Relaxed structures from a DFT study of C (Fd-3m); in shear on (110) along [001]

They can include metastable forms, forms that only their symmetry keeps from distorting, and reference structures, such as a clean host or a free molecule. Many lattices were held, and may come from another functional.

The crystal (C), relaxed in r2SCAN with its shear strain held at 1.4% and its other strains free:
{"group": "C2/m", "cell": {"a": 4.33, "b": 2.516, "c": 2.517, "beta": 124.73}, "sites": [["C", "4i", 0.125, 0.5, 0.8749]]}

The crystal (C), relaxed in r2SCAN with its shear strain held at 3.5% and its other strains free:
{"group": "C2/m", "cell": {"a": 4.288, "b": 2.516, "c": 2.52, "beta": 123.96}, "sites": [["C", "4i", 0.1251, 0.5, 0.8748]]}

The crystal (C), relaxed in r2SCAN with its shear strain held at 7% and its other strains free:
{"group": "C2/m", "cell": {"a": 4.223, "b": 2.518, "c": 2.53, "beta": 122.72}, "sites": [["C", "4i", 0.1256, 0.5, 0.875]]}

The crystal (C), relaxed in r2SCAN with its shear strain held at 10.5% and its other strains free:
{"group": "C2/m", "cell": {"a": 4.162, "b": 2.519, "c": 2.549, "beta": 121.58}, "sites": [["C", "4i", 0.1264, 0.5, 0.876]]}

The crystal (C), relaxed in r2SCAN with its shear strain held at 14% and its other strains free:
{"group": "C2/m", "cell": {"a": 4.108, "b": 2.521, "c": 2.576, "beta": 120.54}, "sites": [["C", "4i", 0.1276, 0.5, 0.8779]]}

The crystal (C), relaxed in r2SCAN with its shear strain held at 17.5% and its other strains free:
{"group": "C2/m", "cell": {"a": 4.067, "b": 2.521, "c": 2.615, "beta": 119.65}, "sites": [["C", "4i", 0.1294, 0.5, 0.8822]]}

The crystal (C), relaxed in r2SCAN with its shear strain held at 19.25% and its other strains free:
{"group": "C2/m", "cell": {"a": 4.058, "b": 2.52, "c": 2.644, "beta": 119.27}, "sites": [["C", "4i", 0.1309, 0.5, 0.8864]]}

The crystal (C), relaxed in r2SCAN with its shear strain held at 20.56% and its other strains free:
{"group": "C2/m", "cell": {"a": 4.055, "b": 2.518, "c": 2.668, "beta": 119.02}, "sites": [["C", "4i", 0.1323, 0.5, 0.8905]]}

The crystal (C), relaxed in r2SCAN with its shear strain held at 20.12% and its other strains free:
{"group": "C2/m", "cell": {"a": 4.059, "b": 2.518, "c": 2.662, "beta": 119.11}, "sites": [["C", "4i", 0.1321, 0.5, 0.8897]]}

The crystal (C), relaxed in PBEsol with its shear strain held at 1.4% and its other strains free:
{"group": "C2/m", "cell": {"a": 4.325, "b": 2.513, "c": 2.514, "beta": 124.74}, "sites": [["C", "4i", 0.125, 0.5, 0.8747]]}

The crystal (C), relaxed in PBEsol with its shear strain held at 3.5% and its other strains free:
{"group": "C2/m", "cell": {"a": 4.283, "b": 2.514, "c": 2.517, "beta": 123.96}, "sites": [["C", "4i", 0.1251, 0.5, 0.8744]]}

The crystal (C), relaxed in PBEsol with its shear strain held at 7% and its other strains free:
{"group": "C2/m", "cell": {"a": 4.217, "b": 2.515, "c": 2.527, "beta": 122.73}, "sites": [["C", "4i", 0.1255, 0.5, 0.8743]]}

The crystal (C), relaxed in PBEsol with its shear strain held at 10.5% and its other strains free:
{"group": "C2/m", "cell": {"a": 4.154, "b": 2.516, "c": 2.545, "beta": 121.58}, "sites": [["C", "4i", 0.1263, 0.5, 0.8748]]}

The crystal (C), relaxed in PBEsol with its shear strain held at 14% and its other strains free:
{"group": "C2/m", "cell": {"a": 4.098, "b": 2.518, "c": 2.57, "beta": 120.54}, "sites": [["C", "4i", 0.1273, 0.5, 0.8762]]}

The crystal (C), relaxed in PBEsol with its shear strain held at 17.5% and its other strains free:
{"group": "C2/m", "cell": {"a": 4.052, "b": 2.52, "c": 2.607, "beta": 119.64}, "sites": [["C", "4i", 0.1289, 0.5, 0.8796]]}

The crystal (C), relaxed in PBEsol with its shear strain held at 21.88% and its other strains free:
{"group": "C2/m", "cell": {"a": 4.033, "b": 2.518, "c": 2.682, "beta": 118.77}, "sites": [["C", "4i", 0.1329, 0.5, 0.8908]]}

The crystal (C), relaxed in PBEsol with its shear strain held at 19.91% and its other strains free:
{"group": "C2/m", "cell": {"a": 4.034, "b": 2.52, "c": 2.643, "beta": 119.12}, "sites": [["C", "4i", 0.1307, 0.5, 0.8844]]}

The crystal (C), relaxed in PBEsol with its shear strain held at 21% and its other strains free:
{"group": "C2/m", "cell": {"a": 4.029, "b": 2.519, "c": 2.661, "beta": 118.91}, "sites": [["C", "4i", 0.1317, 0.5, 0.8871]]}

The crystal (C), relaxed in RPBE with its shear strain held at 1.4% and its other strains free:
{"group": "C2/m", "cell": {"a": 4.366, "b": 2.537, "c": 2.538, "beta": 124.73}, "sites": [["C", "4i", 0.125, 0.5, 0.8749]]}

The crystal (C), relaxed in RPBE with its shear strain held at 3.5% and its other strains free:
{"group": "C2/m", "cell": {"a": 4.324, "b": 2.537, "c": 2.541, "beta": 123.96}, "sites": [["C", "4i", 0.1251, 0.5, 0.8747]]}

The crystal (C), relaxed in RPBE with its shear strain held at 7% and its other strains free:
{"group": "C2/m", "cell": {"a": 4.258, "b": 2.539, "c": 2.552, "beta": 122.72}, "sites": [["C", "4i", 0.1256, 0.5, 0.8749]]}

The crystal (C), relaxed in RPBE with its shear strain held at 10.5% and its other strains free:
{"group": "C2/m", "cell": {"a": 4.196, "b": 2.54, "c": 2.57, "beta": 121.58}, "sites": [["C", "4i", 0.1264, 0.5, 0.8759]]}

The crystal (C), relaxed in RPBE with its shear strain held at 14% and its other strains free:
{"group": "C2/m", "cell": {"a": 4.141, "b": 2.542, "c": 2.597, "beta": 120.55}, "sites": [["C", "4i", 0.1276, 0.5, 0.8778]]}

The crystal (C), relaxed in RPBE with its shear strain held at 17.5% and its other strains free:
{"group": "C2/m", "cell": {"a": 4.1, "b": 2.542, "c": 2.637, "beta": 119.66}, "sites": [["C", "4i", 0.1295, 0.5, 0.8822]]}

The crystal (C), relaxed in RPBE with its shear strain held at 19.25% and its other strains free:
{"group": "C2/m", "cell": {"a": 4.093, "b": 2.541, "c": 2.667, "beta": 119.28}, "sites": [["C", "4i", 0.1311, 0.5, 0.8867]]}

The crystal (C), relaxed in RPBE with its shear strain held at 20.56% and its other strains free:
{"group": "C2/m", "cell": {"a": 4.091, "b": 2.539, "c": 2.693, "beta": 119.04}, "sites": [["C", "4i", 0.1325, 0.5, 0.891]]}

The crystal (C), relaxed in RPBE with its shear strain held at 20.12% and its other strains free:
{"group": "C2/m", "cell": {"a": 4.096, "b": 2.539, "c": 2.686, "beta": 119.13}, "sites": [["C", "4i", 0.1323, 0.5, 0.8904]]}

The crystal (C), relaxed in RPBE with its shear strain held at 19.77% and its other strains free:
{"group": "C2/m", "cell": {"a": 4.095, "b": 2.54, "c": 2.679, "beta": 119.2}, "sites": [["C", "4i", 0.1318, 0.5, 0.8889]]}

The crystal (C), relaxed in RPBE with its shear strain held at 18.63% and its other strains free:
{"group": "C2/m", "cell": {"a": 4.096, "b": 2.541, "c": 2.657, "beta": 119.41}, "sites": [["C", "4i", 0.1305, 0.5, 0.8851]]}
